Relaxed point defects in YLuO3 (R-3)

Each is one defect in a periodic cell, named by the atoms that it adds and removes. Nearby atoms may have rearranged, and its site needn't be the most stable one. Unless it was free, the lattice is the bulk crystal's, which may come from another functional.

One O vacancy (Lu12O35Y12, charge +2), loosely relaxed in r2SCAN:
59
Lattice="-2.8526 8.2348 -4.9904 -5.7052 6.5878 4.9904 5.7052 6.5878 4.9904" pbc="T T T"
O -1.656 9.768 -3.633
Lu -3.017 8.206 -2.937
O -3.618 9.592 -1.281
O -0.834 11.728 -1.294
O -0.877 4.678 -1.209
Y -2.868 11.517 -0.425
Y 0.083 6.416 -0.294
Y 0.015 3.195 0.43
Y -0.06 13.143 0.356
Y -5.679 13.168 0.39
Y -2.997 8.234 0.521
O 0.848 5.129 1.246
O -1.673 6.591 1.224
O 0.762 8.055 1.181
O -1.955 10.069 1.191
O -4.532 11.44 1.232
O -2.085 12.984 1.232
O 0.785 15.001 1.246
O -2.016 3.08 1.291
O -4.965 8.063 1.273
O 1.182 11.558 1.294
O -7.691 13.013 1.332
O -4.869 15.041 1.31
O -1.669 16.453 1.274
Lu -2.839 4.935 2.14
Lu 2.853 5.022 2.142
Lu 0.014 9.896 2.139
Lu -5.743 9.89 2.196
Lu -2.843 14.814 2.153
Lu -5.586 16.648 2.723
Lu -2.85 11.511 2.803
Lu -0.026 6.616 2.86
Lu 2.855 11.525 2.87
Lu -0.024 16.488 2.855
O -1.177 4.988 3.719
O -3.704 6.378 3.707
O 1.98 6.401 3.687
O -0.822 8.427 3.733
O -4.023 9.893 3.74
O 1.665 9.907 3.735
O -0.864 11.316 3.708
O -3.677 13.337 3.72
O -1.185 14.851 3.726
O -3.705 16.293 3.734
O -0.808 18.311 3.737
O 4.917 8.375 3.788
O 2.176 13.424 3.77
Y -2.852 8.209 4.569
Y 2.843 8.237 4.597
Y -0.016 13.162 4.562
Y -2.837 18.145 4.64
Y 0.02 9.897 5.372
Y -2.85 14.848 5.363
O -2.047 9.738 6.244
O 0.887 11.769 6.208
O -1.661 13.159 6.214
O -2.014 16.69 6.279
Lu 0.002 13.156 7.82
O -1.191 11.55 8.714

One O vacancy (Lu12O35Y12), loosely relaxed in r2SCAN:
59
Lattice="-2.8526 8.2348 -4.9904 -5.7052 6.5878 4.9904 5.7052 6.5878 4.9904" pbc="T T T"
O -1.674 9.836 -3.728
Lu -2.86 8.223 -2.839
O -0.862 4.726 -1.253
O -3.72 9.656 -1.251
O -0.807 11.704 -1.264
Y 0.015 6.568 -0.378
Y -2.852 11.515 -0.398
Y -0.002 3.277 0.395
Y -2.865 8.233 0.403
Y -5.71 13.189 0.419
Y -0.003 13.169 0.385
O -7.775 12.996 1.241
O -4.812 15.063 1.229
O -2.041 3.109 1.264
O 0.843 5.142 1.268
O -1.677 6.563 1.263
O 0.831 8.027 1.273
O -4.911 8.052 1.255
O -2.012 10.082 1.273
O -4.533 11.498 1.259
O 1.175 11.495 1.255
O -2.043 12.987 1.255
O 0.854 15.032 1.262
O -1.68 16.446 1.257
Lu -0.002 9.869 2.129
Lu -2.853 4.937 2.165
Lu 2.844 4.945 2.153
Lu -5.708 9.884 2.16
Lu -2.846 14.822 2.152
Lu -2.851 11.527 2.834
Lu 2.853 11.532 2.837
Lu -5.689 16.477 2.819
Lu 0 16.47 2.835
Lu -0.007 6.582 2.851
O -1.183 4.965 3.743
O -3.719 6.376 3.731
O 1.987 6.375 3.734
O -0.814 8.42 3.72
O 4.891 8.41 3.736
O -4.034 9.915 3.734
O 1.672 9.91 3.724
O -0.859 11.316 3.719
O -3.665 13.354 3.734
O 2.041 13.361 3.725
O -1.176 14.851 3.728
O -3.709 16.26 3.724
O -0.806 18.299 3.739
Y -2.855 8.234 4.587
Y 2.846 8.235 4.6
Y -0.004 13.173 4.594
Y -2.849 18.122 4.593
Y -0.004 9.883 5.37
Y -2.846 14.829 5.378
O -2.054 9.706 6.244
O 0.864 11.74 6.244
O -1.683 13.141 6.244
O -1.989 16.686 6.251
Lu -0.003 13.175 7.82
O -1.183 11.557 8.712

One O vacancy (Lu12O35Y12, charge -2), relaxed in r2SCAN:
59
Lattice="-2.8526 8.2348 -4.9904 -5.7052 6.5878 4.9904 5.7052 6.5878 4.9904" pbc="T T T"
O -1.674 9.865 -3.731
Lu -2.793 8.205 -2.801
O -0.817 11.733 -1.276
O -0.912 4.684 -1.241
O -3.749 9.649 -1.198
O -4.007 13.193 -1.231
Y -0.049 6.672 -0.462
Y -2.847 11.513 -0.364
Y -0.01 3.327 0.399
Y 0.032 13.17 0.375
Y -2.863 8.26 0.467
Y -5.783 13.258 0.599
O 3.431 12.967 1.107
O -4.68 15.147 1.093
O 1.137 11.446 1.215
O -2.043 3.12 1.285
O 0.861 5.137 1.265
O -1.689 6.557 1.28
O -4.94 8.048 1.283
O 0.921 7.985 1.333
O -4.554 11.538 1.302
O -2.006 12.982 1.278
O 0.871 15.041 1.253
O -1.667 16.461 1.251
O -2.131 10.104 1.375
Lu -0.046 9.821 2.019
Lu 2.845 4.9 2.142
Lu -2.829 14.828 2.138
Lu -5.709 9.904 2.171
Lu -2.844 4.934 2.251
Lu 0.018 6.561 2.823
Lu 2.839 11.532 2.786
Lu -5.73 16.369 2.833
Lu 0.029 16.462 2.837
Lu -2.858 11.552 2.884
O 2.009 6.382 3.749
O -0.817 8.433 3.653
O 4.888 8.404 3.73
O 1.682 9.901 3.69
O -0.838 11.335 3.71
O 2.072 13.36 3.745
O -1.141 14.842 3.725
O -3.716 16.205 3.708
O -3.742 6.386 3.769
O -4.053 9.937 3.755
O -3.638 13.381 3.753
O -0.801 18.274 3.754
Y -2.853 18.093 4.528
Y 2.856 8.242 4.598
Y -2.838 8.253 4.586
Y 0.027 13.171 4.603
Y 0.007 9.881 5.311
Y -2.832 14.802 5.381
O -2.024 9.718 6.211
O -1.664 13.121 6.24
O -1.973 16.687 6.224
O 0.881 11.726 6.256
Lu -0.012 13.167 7.834
O -1.188 11.537 8.672

One O vacancy (Lu12O35Y12, charge -4), loosely relaxed in r2SCAN:
59
Lattice="-2.8526 8.2348 -4.9904 -5.7052 6.5878 4.9904 5.7052 6.5878 4.9904" pbc="T T T"
Lu -2.726 8.178 -2.787
O -0.886 4.668 -1.249
O -3.746 9.655 -1.214
O -0.808 11.749 -1.241
O -3.995 13.16 -1.223
Y -0.092 6.767 -0.498
Y -2.824 11.47 -0.339
Y -0.005 3.358 0.4
Y -2.83 8.178 0.362
Y 0.05 13.174 0.435
Y -5.728 13.298 0.61
O -4.597 15.201 1.003
O -7.903 12.956 1.128
O 1.157 11.411 1.182
O 0.882 15.067 1.231
O -1.661 16.453 1.242
O 1.22 1.66 1.252
O -2.042 3.125 1.278
O 0.884 5.126 1.307
O -1.704 6.503 1.305
O -4.959 8.029 1.308
O -4.56 11.559 1.309
O -1.999 12.975 1.301
O 0.96 7.956 1.389
O -2.193 10.104 1.404
Lu -0.088 9.787 1.922
Lu 2.854 4.892 2.183
Lu -5.69 9.904 2.164
Lu -2.832 14.824 2.158
Lu -2.851 4.918 2.268
Lu 0.019 6.54 2.831
Lu 2.849 11.583 2.824
Lu -5.685 16.378 2.834
Lu 0.044 16.436 2.82
Lu -2.855 11.557 2.898
O 1.768 13.326 3.53
O -0.811 8.436 3.612
O 4.903 8.411 3.741
O 1.704 9.909 3.699
O -0.865 11.326 3.728
O -1.152 14.876 3.749
O -3.665 16.246 3.681
O -0.788 18.252 3.748
O -3.734 6.385 3.782
O 1.994 6.367 3.796
O -4.06 9.952 3.764
O -3.585 13.378 3.793
Y 2.867 8.24 4.586
Y -2.836 8.279 4.557
Y -0.024 13.183 4.643
Y -2.824 18.098 4.555
Y 0.021 9.871 5.266
Y -2.844 14.811 5.402
O -2.006 9.753 6.189
O -1.961 16.69 6.232
O 0.868 11.706 6.277
O -1.712 13.15 6.319
Lu -0.006 13.178 7.849
O -1.174 11.545 8.713

One O vacancy (Lu12O35Y12, charge -3, atomic moments summing to 0.7 μB), loosely relaxed in r2SCAN:
59
Lattice="-2.8526 8.2348 -4.9904 -5.7052 6.5878 4.9904 5.7052 6.5878 4.9904" pbc="T T T"
O -1.66 9.879 -3.725
Lu -2.777 8.193 -2.81
O -0.809 11.737 -1.254
O -0.903 4.681 -1.248
O -3.738 9.653 -1.217
O -4.003 13.178 -1.218
Y -0.065 6.737 -0.466
Y -2.836 11.495 -0.343
Y -0.008 3.352 0.4
Y -2.831 8.217 0.389
Y 0.044 13.167 0.406
Y -5.755 13.275 0.605
O 3.471 12.963 1.119
O -4.647 15.169 1.064
O 1.151 11.42 1.193
O 0.87 15.055 1.242
O -2.044 3.127 1.279
O 0.875 5.13 1.295
O -1.69 6.533 1.298
O -4.941 8.039 1.295
O -4.559 11.554 1.311
O -1.998 12.979 1.291
O 0.966 7.956 1.386
O -2.183 10.107 1.397
Lu -0.077 9.79 1.943
Lu -2.824 14.831 2.144
Lu 2.853 4.896 2.166
Lu -5.692 9.903 2.169
Lu -2.845 4.932 2.258
Lu 0.023 6.549 2.837
Lu 2.84 11.542 2.798
Lu 0.037 16.458 2.827
Lu -2.854 11.554 2.9
Lu -5.704 16.367 2.858
O -0.821 8.433 3.633
O 1.906 13.329 3.631
O 4.899 8.406 3.738
O 1.695 9.896 3.689
O -0.847 11.334 3.715
O -1.137 14.86 3.731
O -3.666 16.236 3.684
O -3.736 6.386 3.781
O 2.003 6.367 3.783
O -4.057 9.946 3.769
O -3.602 13.387 3.77
O -0.785 18.271 3.756
Y -2.833 18.099 4.536
Y 2.863 8.239 4.587
Y -2.838 8.268 4.584
Y 0 13.178 4.624
Y 0.017 9.879 5.277
Y -2.834 14.81 5.387
O 1.193 8.226 6.232
O -2.009 9.738 6.201
O -1.958 16.689 6.223
O 0.877 11.716 6.266
O -1.686 13.139 6.283
Lu -0.004 13.175 7.84
O -1.177 11.546 8.696

One O vacancy (Lu12O35Y12, charge -1, atomic moments summing to 0.6 μB), relaxed in r2SCAN:
59
Lattice="-2.8526 8.2348 -4.9904 -5.7052 6.5878 4.9904 5.7052 6.5878 4.9904" pbc="T T T"
O -2.184 6.392 -3.829
O -1.67 9.841 -3.738
Lu -2.84 8.215 -2.838
O -0.814 11.716 -1.278
O -0.895 4.697 -1.247
O -3.724 9.654 -1.235
Y -0.018 6.623 -0.443
Y -2.856 11.524 -0.385
Y -0.003 3.308 0.394
Y -2.864 8.252 0.436
Y 0.015 13.169 0.375
Y -5.741 13.23 0.529
O -4.723 15.132 1.138
O 1.155 11.472 1.23
O -2.038 3.118 1.276
O 0.854 5.141 1.263
O -1.685 6.563 1.269
O -4.924 8.048 1.268
O 0.875 8.012 1.294
O -2.066 10.098 1.318
O -4.538 11.51 1.275
O -2.024 12.987 1.262
O 0.857 15.038 1.257
O -1.668 16.461 1.256
Lu 2.845 4.93 2.143
Lu -0.02 9.85 2.077
Lu -2.83 14.829 2.143
Lu -2.848 4.94 2.213
Lu -5.71 9.892 2.162
Lu 0.006 6.577 2.823
Lu 2.843 11.529 2.805
Lu -5.703 16.432 2.816
Lu 0.017 16.473 2.839
Lu -2.854 11.54 2.855
O 1.998 6.381 3.737
O -0.813 8.432 3.679
O 4.889 8.408 3.731
O -4.045 9.928 3.739
O 1.673 9.909 3.704
O -0.846 11.326 3.712
O -3.636 13.369 3.743
O 2.065 13.363 3.731
O -1.152 14.851 3.726
O -3.712 16.231 3.711
O -1.171 4.974 3.759
O -3.733 6.381 3.754
O -0.795 18.29 3.756
Y -2.843 8.244 4.572
Y 2.85 8.243 4.596
Y 0.017 13.173 4.596
Y -2.849 18.108 4.556
Y -0.002 9.883 5.341
Y -2.84 14.813 5.376
O -2.045 9.716 6.225
O -1.668 13.132 6.239
O -1.981 16.686 6.234
O 0.873 11.731 6.251
Lu -0.008 13.17 7.828
O -1.187 11.547 8.692

One O vacancy (Lu12O35Y12, charge +1, atomic moments summing to 0.4 μB), loosely relaxed in r2SCAN:
59
Lattice="-2.8526 8.2348 -4.9904 -5.7052 6.5878 4.9904 5.7052 6.5878 4.9904" pbc="T T T"
O -1.669 9.808 -3.696
Lu -2.935 8.218 -2.889
O -3.667 9.629 -1.272
O -0.821 11.712 -1.279
O -0.866 4.715 -1.237
Y -2.86 11.521 -0.405
Y 0.039 6.515 -0.342
Y 0.004 3.249 0.406
Y -5.692 13.173 0.396
Y -0.025 13.157 0.369
Y -2.928 8.232 0.455
O 0.845 5.152 1.242
O -1.678 6.577 1.249
O 0.799 8.047 1.237
O -1.983 10.078 1.236
O -4.531 11.472 1.246
O -2.058 12.988 1.246
O -2.031 3.094 1.274
O -4.922 8.059 1.264
O 1.177 11.522 1.275
O -7.73 13.003 1.283
O -4.844 15.044 1.266
O 0.837 15.017 1.251
O -1.67 16.442 1.265
Lu 2.846 4.979 2.142
Lu 0.005 9.884 2.146
Lu -2.847 4.935 2.152
Lu -5.723 9.889 2.175
Lu -2.849 14.817 2.154
Lu -2.853 11.521 2.82
Lu -5.652 16.542 2.78
Lu -0.008 16.476 2.846
Lu -0.012 6.599 2.853
Lu 2.854 11.53 2.851
O -1.177 4.974 3.727
O -3.713 6.374 3.719
O 1.987 6.383 3.711
O -0.817 8.421 3.732
O -4.028 9.906 3.737
O 1.669 9.913 3.737
O -0.867 11.314 3.724
O -3.673 13.347 3.73
O -1.179 14.849 3.727
O -3.711 16.275 3.729
O -0.809 18.3 3.736
O 4.903 8.4 3.755
O 2.1 13.391 3.75
Y -2.855 8.22 4.576
Y 2.845 8.236 4.595
Y -0.007 13.165 4.581
Y -2.847 18.133 4.617
Y 0.004 9.884 5.38
Y -2.849 14.837 5.373
O 0.871 11.75 6.232
O -1.671 13.15 6.231
O -2.056 9.702 6.263
O -2.001 16.688 6.264
Lu -0.002 13.168 7.821
O -1.186 11.553 8.709
